Relaxed surfaces of TlGa3B4O12 (R-3c)

Miller indices refer to the conventional cell with roughly a = 9.3 Å, c = 14.6 Å. A slab's termination, or an adsorbate's site, needn't be the most stable one. Unless it was free, the lattice is the bulk crystal's, which may come from another functional.

A (01-12) slab (16 B, 12 Ga, 48 O and 4 Tl atoms), relaxed in r2SCAN+rVV10 with the first 38 atoms held:
80
Lattice="7.2833 0 0 0 9.315 0 0 0 24.316" pbc="T T F"
O 5.599 6.32 9.952
O 1.957 7.653 9.952
Ga 0.988 0 10.731
Tl 4.63 0 10.731
B 2.783 2.308 10.706
B 6.425 2.349 10.706
Tl 0.988 4.658 10.731
Ga 4.63 4.658 10.731
O 2.967 5.603 10.669
O 6.609 8.369 10.669
O 2.652 0.946 10.793
O 6.293 3.712 10.793
B 2.836 6.966 10.755
B 6.477 7.007 10.755
O 0.02 1.662 11.509
O 3.661 2.995 11.509
O 7.26 6.359 11.676
O 3.619 7.613 11.676
O 4.9 5.351 12.64
O 1.258 8.621 12.64
O 4.828 0.756 12.78
O 1.186 3.901 12.78
B 2.146 0 13.451
B 5.788 0.041 13.451
O 2.146 1.388 13.451
Ga 0.325 2.329 13.451
Ga 3.967 2.329 13.451
O 5.788 3.27 13.451
B 2.146 4.616 13.451
B 5.788 4.658 13.451
O 2.146 5.99 13.451
Ga 0.325 6.986 13.451
Ga 3.967 6.986 13.451
O 5.788 7.982 13.451
O 6.747 0.756 14.121
O 3.105 3.901 14.121
O 6.675 5.351 14.261
O 3.034 8.621 14.261
O 6.077 5.462 7.213
O 2.436 8.511 7.213
O 6.141 0.848 7.265
O 2.5 3.81 7.265
B 7.049 0.096 7.935
O 3.433 1.287 7.914
O 7.075 3.371 7.914
B 3.407 4.561 7.935
B 7.048 4.773 7.851
O 3.425 5.963 7.909
O 7.067 8.009 7.909
B 3.406 9.2 7.851
Ga 1.692 2.34 8.084
Ga 5.334 2.317 8.084
Ga 5.281 6.872 8.103
Ga 1.639 7.101 8.103
O 0.743 5.481 8.588
O 4.385 8.491 8.588
O 0.737 0.742 8.762
O 4.379 3.916 8.762
O 5.606 1.697 9.845
O 1.964 2.961 9.845
O 4.247 6.36 15.263
O 0.605 7.613 15.263
O 4.306 1.617 15.457
O 0.664 3.04 15.457
Ga 6.941 4.739 16.034
Ga 3.3 9.234 16.034
B 5.111 6.949 16.212
B 1.469 7.024 16.212
Tl 6.998 0.012 16.251
O 1.724 1.02 16.277
B 5.236 2.246 16.298
B 1.594 2.412 16.298
O 5.365 3.637 16.277
Tl 3.357 4.646 16.251
O 1.329 5.656 16.396
O 4.971 8.317 16.396
O 6.001 6.195 16.871
O 2.359 7.777 16.871
O 6.033 1.591 17.179
O 2.392 3.067 17.179

A (10-10) slab (32 B, 24 Ga, 96 O and 8 Tl atoms), relaxed in r2SCAN+rVV10 with the first 60 atoms held:
160
Lattice="9.315 0 0 0 14.7348 0 0 0 27.4643" pbc="T T F"
O 1.662 6.139 12.197
O 7.653 13.507 12.197
O 6.359 5.987 12.278
O 2.956 13.355 12.278
Ga 0 0 12.388
Tl 4.658 0 12.388
B 0.041 3.684 12.388
O 3.27 3.684 12.388
B 4.658 3.684 12.388
O 7.982 3.684 12.388
Ga 0 7.367 12.388
Tl 4.658 7.367 12.388
O 1.333 11.051 12.388
B 4.658 11.051 12.388
O 6.045 11.051 12.388
B 9.274 11.051 12.388
O 6.359 1.38 12.497
O 2.956 8.747 12.497
O 1.662 1.228 12.578
O 7.653 8.595 12.578
O 0.756 3.836 13.548
O 8.559 11.203 13.548
O 5.351 3.684 13.59
O 3.964 11.051 13.59
O 8.369 1.076 13.657
B 7.007 1.228 13.696
Ga 2.329 4.912 13.732
Ga 6.986 4.912 13.732
O 0.946 8.443 13.657
B 2.308 8.595 13.696
Ga 2.329 12.279 13.732
Ga 6.986 12.279 13.732
B 2.349 1.228 13.768
O 3.712 1.38 13.807
B 6.966 8.595 13.768
O 5.603 8.747 13.807
O 3.901 5.987 13.916
O 8.621 6.139 13.875
O 5.414 13.355 13.916
O 0.694 13.507 13.875
O 6.32 1.228 14.886
O 2.995 8.595 14.886
O 1.702 1.076 14.967
O 7.613 8.443 14.967
Tl 0 2.456 15.077
Ga 4.658 2.456 15.077
B 0 6.139 15.077
O 1.388 6.139 15.077
B 4.616 6.139 15.077
O 5.99 6.139 15.077
Tl 0 9.823 15.077
Ga 4.658 9.823 15.077
B 0 13.507 15.077
O 3.325 13.507 15.077
B 4.699 13.507 15.077
O 7.927 13.507 15.077
O 7.613 3.836 15.186
O 1.702 11.203 15.186
O 2.995 3.684 15.267
O 6.32 11.051 15.267
O 7.678 4.902 7.727
O 1.715 13.465 7.761
O 3.779 12.222 8.129
B 2.421 12.346 8.168
O 8.868 0.895 8.397
O 4.047 0.983 8.405
O 5.512 4.085 8.461
B 6.903 4.122 8.558
O 0.218 7.734 8.617
Ga 2.481 0.104 8.665
O 1.729 11.277 8.77
Tl 9.174 5.633 8.93
Ga 7.389 0.323 9.225
Tl 9.105 11.653 9.291
O 7.597 3.436 9.546
O 8.176 9.481 9.462
B 0.128 1.235 9.59
B 4.585 1.294 9.592
O 1.482 1.434 9.637
B 9.274 8.591 9.58
O 5.645 10.558 9.571
O 3.516 9.227 9.693
O 7.603 13.274 9.726
O 5.968 1.24 9.807
O 1.76 5.445 9.78
Ga 4.532 12.085 9.778
Ga 4.959 5.072 9.869
O 6.391 6.198 9.94
B 4.821 9.461 9.945
O 3.067 13.704 10.064
O 8.584 1.111 10.728
O 3.866 1.542 10.763
O 0.731 8.711 10.798
O 5.559 8.668 10.824
B 2.268 5.866 10.943
O 3.686 5.981 10.88
O 5.624 13.277 10.883
Ga 2.327 9.733 11.028
Ga 7.046 9.821 11.035
B 6.991 13.273 11.02
Ga 6.993 2.661 11.082
B 7.068 6.213 11.092
O 8.416 6.416 11.074
B 2.235 13.575 11.132
O 0.895 13.707 11.063
Ga 2.242 2.443 11.212
O 0.691 3.415 11.233
O 5.35 3.702 11.212
O 8.48 11.112 11.285
O 3.837 11.159 11.285
O 8.494 6.032 16.179
O 3.823 6.079 16.179
O 5.348 13.775 16.231
Ga 6.9 0.012 16.252
B 6.893 3.616 16.332
O 0.693 13.488 16.252
O 5.552 3.484 16.402
B 2.333 3.918 16.445
Ga 2.389 7.37 16.429
Ga 6.984 7.458 16.437
O 3.758 10.775 16.391
B 2.41 10.978 16.372
Ga 2.336 14.53 16.383
B 6.925 11.325 16.521
O 0.967 3.914 16.581
O 0.902 8.523 16.64
O 8.344 11.21 16.584
O 8.523 0.914 16.702
O 3.926 1.345 16.736
O 5.388 8.48 16.666
O 7.725 3.487 17.4
B 0.163 7.729 17.519
O 1.734 10.992 17.525
Ga 0.302 12.119 17.595
O 1.311 1.216 17.657
O 2.946 3.916 17.738
Ga 9.19 5.105 17.686
O 6.418 11.745 17.684
O 6.139 1.022 17.827
O 8.174 7.964 17.771
B 4.786 1.221 17.874
B 9.242 1.162 17.873
O 0.988 6.633 17.894
B 4.617 8.599 17.884
O 2.939 13.754 17.918
O 3.518 7.709 18.002
Ga 2.732 2.133 18.24
Tl 4.448 5.537 18.173
Tl 4.516 11.557 18.534
O 6.387 5.913 18.694
Ga 7.138 2.352 18.799
O 4.876 9.456 18.848
B 2.246 13.068 18.906
O 0.854 13.106 19.003
O 8.704 1.473 19.059
O 4.21 1.561 19.068
B 7.079 4.845 19.296
O 8.437 4.969 19.335
O 6.373 3.726 19.704
O 3.021 12.288 19.737

A (10-14) slab (32 B, 24 Ga, 96 O and 8 Tl atoms), relaxed in r2SCAN+rVV10 with the first 68 atoms held:
160
Lattice="9.315 0 0 0 11.8244 0 0 0 28.9232" pbc="T T F"
O 5.351 2.071 11.671
O 3.964 7.983 11.671
O 0.756 2.172 11.792
O 8.559 8.084 11.792
O 2.995 0.545 12.367
O 6.32 6.457 12.367
O 7.613 0.682 12.472
O 1.702 6.594 12.472
O 3.712 5.412 12.677
O 5.603 11.324 12.677
Ga 2.329 2.451 12.847
Ga 6.986 2.451 12.847
B 2.349 5.44 12.832
Ga 2.329 8.364 12.847
Ga 6.986 8.364 12.847
B 6.966 11.352 12.832
B 7.007 5.375 12.862
B 2.308 11.287 12.862
O 8.369 5.403 13.016
O 0.946 11.315 13.016
O 6.359 4.221 13.221
O 2.956 10.133 13.221
O 1.662 4.358 13.326
O 7.653 10.27 13.326
O 3.901 2.731 13.902
O 5.414 8.643 13.902
O 8.621 2.832 14.023
O 0.694 8.744 14.023
B 0 1.738 14.522
O 1.388 1.738 14.522
B 4.616 1.738 14.522
O 5.99 1.738 14.522
Ga 0 4.695 14.522
Tl 4.658 4.695 14.522
B 0 7.651 14.522
O 3.325 7.651 14.522
B 4.699 7.651 14.522
O 7.927 7.651 14.522
Ga 0 10.607 14.522
Tl 4.658 10.607 14.522
O 8.621 0.645 15.021
O 0.694 6.557 15.021
O 3.901 0.746 15.143
O 5.414 6.658 15.143
O 7.653 5.031 15.718
O 1.662 10.944 15.718
O 2.956 5.168 15.823
O 6.359 11.08 15.823
O 0.946 3.986 16.028
O 8.369 9.898 16.028
Ga 2.329 1.025 16.198
Ga 6.986 1.025 16.198
B 6.966 3.949 16.212
B 2.308 4.014 16.183
Ga 2.329 6.938 16.198
Ga 6.986 6.938 16.198
B 2.349 9.861 16.212
B 7.007 9.926 16.183
O 5.603 3.977 16.367
O 3.712 9.889 16.367
O 7.613 2.795 16.572
O 1.702 8.707 16.572
O 2.995 2.932 16.677
O 6.32 8.844 16.677
O 0.756 1.305 17.253
O 8.559 7.217 17.253
O 5.351 1.406 17.374
O 3.964 7.318 17.374
O 5.141 0.048 7.179
O 4.174 5.96 7.179
B 4.698 4.835 7.771
B 4.617 10.748 7.771
Tl 4.556 1.902 7.861
Tl 4.759 7.814 7.861
O 5.976 4.502 7.968
O 3.339 10.414 7.968
O 3.689 3.83 8.081
O 5.626 9.743 8.081
O 1.909 2.057 9.021
O 7.406 7.97 9.021
O 6.407 2.113 9.091
O 2.908 8.025 9.091
O 8.395 0.928 9.345
O 0.92 6.84 9.345
B 2.436 0.909 9.492
B 7.07 0.93 9.456
B 2.245 6.843 9.456
B 6.88 6.822 9.492
Ga 2.422 3.797 9.648
Ga 6.777 3.924 9.617
Ga 6.893 9.709 9.648
Ga 2.538 9.836 9.617
O 3.805 0.879 9.699
O 5.51 6.792 9.699
O 7.579 5.65 9.762
O 1.736 11.562 9.762
O 2.981 5.734 9.94
O 6.334 11.646 9.94
O 0.685 4.062 10.335
O 8.63 9.975 10.335
O 5.263 4.257 10.72
O 4.052 10.169 10.72
Tl 0.008 0.174 11.077
B 0.028 3.112 11.091
Tl 9.307 6.087 11.077
B 9.287 9.024 11.091
Ga 4.714 0.231 11.18
O 3.265 3.151 11.248
B 4.641 3.151 11.246
O 7.959 3.182 11.156
Ga 4.601 6.143 11.18
O 1.356 9.094 11.156
B 4.674 9.063 11.246
O 6.05 9.064 11.248
B 0.013 0.322 17.825
O 7.953 0.299 17.772
O 1.362 6.211 17.772
B 9.302 6.234 17.825
O 3.223 0.339 17.926
B 4.612 0.365 17.904
Tl 0.064 3.272 17.928
B 4.703 6.277 17.904
O 6.092 6.252 17.926
Tl 9.251 9.184 17.928
Ga 4.731 3.242 17.959
Ga 4.584 9.154 17.959
O 4.07 5.164 18.423
O 5.245 11.076 18.423
O 8.662 5.25 18.506
O 0.653 11.163 18.506
O 6.347 3.544 19.047
O 2.968 9.456 19.047
Ga 2.436 5.609 19.263
Ga 6.879 11.521 19.263
O 3.808 2.582 19.408
O 1.78 3.883 19.394
O 5.507 8.494 19.408
O 7.535 9.795 19.394
Ga 7.049 5.488 19.466
Ga 2.266 11.4 19.466
B 6.959 2.418 19.592
O 8.359 2.374 19.603
B 2.513 2.688 19.641
O 0.956 8.287 19.603
B 2.356 8.33 19.592
B 6.802 8.6 19.641
O 6.349 1.269 19.999
O 2.966 7.182 19.999
O 1.757 1.594 20.059
O 7.558 7.506 20.059
Ga 0.149 1.892 21.081
O 7.564 4.817 21.06
Ga 9.166 7.804 21.081
O 1.751 10.729 21.06
O 9 0.117 21.411
B 8.9 4.812 21.428
O 0.315 6.029 21.411
B 0.415 10.725 21.428
O 0.2 3.607 21.777
O 9.115 9.519 21.777

A (01-12) slab (24 B, 18 Ga, 72 O and 6 Tl atoms), relaxed in r2SCAN+rVV10 with the first 48 atoms held:
120
Lattice="7.2833 0 0 0 9.315 0 0 0 29.7561" pbc="T T F"
O 0.02 1.662 11.509
O 3.661 2.995 11.509
O 7.26 6.359 11.676
O 3.619 7.613 11.676
O 4.9 5.351 12.64
O 1.258 8.621 12.64
O 4.828 0.756 12.78
O 1.186 3.901 12.78
B 2.146 0 13.451
B 5.788 0.041 13.451
O 2.146 1.388 13.451
Ga 0.325 2.329 13.451
Ga 3.967 2.329 13.451
O 5.788 3.27 13.451
B 2.146 4.616 13.451
B 5.788 4.658 13.451
O 2.146 5.99 13.451
Ga 0.325 6.986 13.451
Ga 3.967 6.986 13.451
O 5.788 7.982 13.451
O 6.747 0.756 14.121
O 3.105 3.901 14.121
O 6.675 5.351 14.261
O 3.034 8.621 14.261
O 4.315 6.359 15.225
O 0.673 7.613 15.225
O 4.272 1.662 15.392
O 0.63 2.995 15.392
O 1.64 0.946 16.109
O 5.282 3.712 16.109
B 1.456 6.966 16.147
B 5.098 7.007 16.147
Ga 3.304 0 16.171
Tl 6.945 0 16.171
B 1.509 2.308 16.195
B 5.151 2.349 16.195
Tl 3.304 4.658 16.171
Ga 6.945 4.658 16.171
O 1.325 5.603 16.233
O 4.967 8.369 16.233
O 5.977 6.32 16.949
O 2.335 7.653 16.949
O 5.934 1.702 17.116
O 2.292 2.956 17.116
O 3.574 0.694 18.08
O 7.215 3.964 18.08
O 3.502 5.414 18.22
O 7.143 8.559 18.22
O 6.041 5.457 7.201
O 2.399 8.516 7.201
O 6.116 0.859 7.291
O 2.474 3.799 7.291
B 7.021 4.778 7.83
B 3.38 9.195 7.83
O 3.412 1.274 7.931
O 7.054 3.383 7.931
O 3.406 5.953 7.92
O 7.048 8.02 7.92
B 7.026 0.104 7.95
B 3.385 4.554 7.95
Ga 1.7 2.322 8.12
Ga 5.342 2.335 8.12
Ga 5.217 6.819 8.129
Ga 1.576 7.154 8.129
O 0.72 5.504 8.546
O 4.362 8.468 8.546
O 0.719 0.747 8.775
O 4.361 3.91 8.775
O 5.578 1.701 9.884
O 1.936 2.956 9.884
O 5.563 6.303 10.002
O 1.922 7.67 10.002
Tl 0.932 4.699 10.638
Tl 4.574 9.274 10.638
O 2.945 5.606 10.653
O 6.586 8.367 10.653
Ga 0.952 0.033 10.751
O 2.632 0.944 10.81
B 2.752 2.308 10.762
B 6.393 2.349 10.762
O 6.274 3.714 10.81
Ga 4.594 4.624 10.751
B 2.817 6.962 10.778
B 6.459 7.011 10.778
O 0.814 1.33 18.906
Ga 2.641 2.285 18.884
Ga 6.283 2.372 18.884
O 4.456 3.327 18.906
B 0.825 4.663 18.858
B 4.471 4.709 18.905
O 0.827 6.04 18.919
Ga 2.659 6.99 18.933
Ga 6.301 6.983 18.933
O 4.468 7.932 18.919
B 0.83 9.263 18.905
B 4.467 9.31 18.858
O 5.374 0.713 19.622
O 1.732 3.944 19.622
O 5.441 5.407 19.571
O 1.8 8.565 19.571
O 2.931 1.692 20.701
O 6.572 2.966 20.701
O 2.997 6.278 20.884
O 6.639 7.695 20.884
Ga 5.62 0.101 21.414
Ga 1.978 4.557 21.414
B 3.799 2.296 21.632
B 0.157 2.362 21.632
Tl 5.682 4.665 21.703
O 0.414 5.671 21.703
B 3.926 6.91 21.729
B 0.284 7.063 21.729
O 4.055 8.302 21.703
Tl 2.04 9.308 21.703
O 0.01 0.995 21.811
O 3.652 3.662 21.811
O 4.702 1.55 22.281
O 1.06 3.107 22.281
O 4.72 6.256 22.612
O 1.078 7.717 22.612
